Relaxed surfaces of Cu2HgGeTe2S2 (C2)

Miller indices refer to the conventional cell with roughly a = 12.6 Å, b = 5.8 Å, c = 5.8 Å, beta = 116.5°. A slab's termination, or an adsorbate's site, needn't be the most stable one. Unless it was free, the lattice is the bulk crystal's, which may come from another functional.

A (100) slab (6 Cu, 3 Ge, 3 Hg, 6 S and 6 Te atoms), relaxed in r2SCAN+rVV10:
24
Lattice="5.8086 0 0 0 5.8138 0 0 0 31.0361" pbc="T T F"
Te 1.123 2.002 8.158
Cu 5.368 0.165 8.281
S 4.064 4.329 8.555
Hg 2.722 0.446 9.844
Ge 5.465 3.263 9.948
S 4.33 1.889 11.376
Te 1.208 4.604 11.55
Cu 5.735 0.711 12.727
Cu 2.856 2.986 12.711
Te 4.097 4.926 13.912
S 1.423 1.796 14.041
Ge 2.576 0.481 15.518
Hg 5.779 3.388 15.518
S 1.423 4.98 16.995
Te 4.097 1.85 17.124
Cu 5.735 0.251 18.31
Cu 2.856 3.791 18.325
Te 1.208 2.172 19.486
S 4.33 4.887 19.66
Ge 5.465 3.514 21.088
Hg 2.722 0.516 21.192
S 4.064 2.447 22.481
Cu 5.368 0.798 22.755
Te 1.123 4.774 22.878

A (100) slab (6 Cu, 3 Ge, 3 Hg, 6 S and 6 Te atoms), relaxed in r2SCAN+rVV10 with the first 8 atoms held:
24
Lattice="5.8086 0 0 0 5.8138 0 0 0 29.5752" pbc="T T F"
S 1.351 4.661 12.725
Te 4.03 1.526 12.868
Cu 2.769 3.463 14.049
Cu 5.674 5.739 14.057
Te 1.126 1.862 15.238
S 4.255 4.541 15.382
Hg 2.796 0.321 16.851
Ge 5.414 3.228 16.851
Te 0.656 3.804 7.232
S 4.715 2.065 7.463
Cu 5.677 0.24 8.396
Cu 2.715 2.723 8.38
Te 3.93 4.63 9.631
S 1.355 1.41 9.783
Hg 5.67 3.076 11.191
Ge 2.497 0.185 11.278
S 4.22 1.922 18.302
Te 1.116 4.631 18.475
Cu 5.554 0.69 19.666
Cu 2.742 2.976 19.65
S 1.293 1.746 20.925
Te 3.953 4.889 20.971
Hg 0.775 4.14 22.099
Ge 2.297 0.443 22.606

A (001) slab (12 Cu, 6 Ge, 6 Hg, 12 S and 12 Te atoms), relaxed in r2SCAN+rVV10 with the first 22 atoms held:
48
Lattice="6.8759 0 0 1.9689 10.53 0 0 0 29.9166" pbc="T T F"
Te 5.293 4.428 11.676
Te 2.839 9.693 11.676
Hg 1.05 3.813 12.349
Hg 5.472 9.078 12.349
Te 4.725 0.96 13.022
Te 2.272 6.225 13.022
Cu 0.151 0.219 13.935
Cu 4.573 5.484 13.935
S 1.108 2.23 14.427
S 5.53 7.495 14.427
Ge 3.317 1.981 14.958
Ge 7.739 7.246 14.958
S 4.547 3.832 15.49
S 2.093 9.097 15.49
Cu 6.702 3.272 15.981
Cu 4.249 8.537 15.981
Te 3.193 0.246 16.895
Te 7.615 5.511 16.895
Hg 3.372 4.895 17.568
Hg 7.795 10.16 17.568
Te 7.048 2.042 18.241
Te 4.594 7.307 18.241
Te 6.678 5.166 7.609
Te 2.385 0.149 7.696
Hg 3.404 8.291 8.163
S 5.694 1.27 9.061
Cu 1.721 4.489 9.056
Cu 6.4 9.969 9.16
S 3.195 6.19 9.26
Ge 5.557 6.061 9.666
Ge 0.919 0.961 9.759
S 2.253 2.742 10.302
S 6.641 8.035 10.254
Cu 4.452 2.166 10.71
Cu 1.938 7.452 10.73
Cu 2.455 1.277 19.216
Cu 6.885 6.534 19.175
S 3.468 3.307 19.645
S 7.786 8.587 19.665
Ge 3.165 8.495 20.138
Ge 5.642 2.809 20.272
S 7.024 4.755 20.651
Cu 6.514 10.063 20.769
Cu 2.406 4.809 20.881
S 4.315 10.267 20.853
Hg 5.277 5.953 21.72
Te 5.601 1.329 22.259
Te 2.91 6.886 22.279

A (111) slab (8 Cu, 4 Ge, 4 Hg, 8 S and 8 Te atoms), relaxed in r2SCAN+rVV10 with the first 16 atoms held:
32
Lattice="6.8759 0 0 -0.1312 8.2172 0 0 0 25.4676" pbc="T T F"
Te 6.442 7.801 10.474
Te 3.552 1.826 10.575
S 6.62 4.014 10.556
S 3.183 5.927 10.752
Cu 4.465 4.135 11.291
Ge 0.974 5.782 11.321
Hg 0.919 1.874 11.486
Cu 4.141 7.793 11.65
Te 4.12 3.65 13.818
Te 1.099 5.893 13.919
S 4.167 8.081 13.899
S 0.861 1.777 14.096
Cu 2.011 8.202 14.635
Ge 5.528 1.632 14.665
Hg 5.341 5.941 14.83
Cu 1.818 3.642 14.994
Te 2.05 3.718 7.013
Te 5.984 6.024 7.239
S 2.145 8.207 7.301
S 5.654 1.892 7.404
Hg 3.343 5.989 7.947
Cu 0.086 0.123 7.959
Ge 3.47 1.752 7.976
Cu 6.636 3.765 8.261
S 1.794 4.032 17.229
Te 1.749 7.54 17.189
Te 5.572 1.672 17.313
S 5.077 5.655 17.446
Hg 2.809 1.822 17.523
Cu 6.508 4.012 17.481
Cu 6.165 7.518 17.507
Ge 3.026 5.582 18.586

A (11-1) slab (6 Cu, 3 Ge, 3 Hg, 6 S and 6 Te atoms), relaxed in r2SCAN+rVV10 with the first 8 atoms held:
24
Lattice="6.8759 0 0 -2.1002 6.6882 0 0 0 24.7798" pbc="T T F"
Te 2.534 0.499 11.238
Cu 4.835 1.675 11.245
S 4.809 3.921 11.562
Cu 0.089 4.655 11.692
Ge 3.579 4.664 13.339
Te 5.555 0.572 13.482
Hg 1.312 1.482 13.541
S 1.37 4.094 13.477
Te 4.891 3.671 6.796
S 2.323 0.631 7.494
Cu -0.28 5.183 7.721
Cu 4.338 1.529 7.994
Hg 3.889 4.691 9.13
Ge 1.128 1.384 9.218
S 5.839 0.699 9.416
Te 1.127 3.978 9.442
Te 4.947 3.806 15.379
Cu 0.416 4.946 15.417
S 2.397 0.526 15.67
Cu 4.529 1.276 15.761
Hg 3.185 5.129 17.182
S 5.868 0.81 17.515
Ge 1.304 1.086 17.719
Te 0.909 3.796 17.721
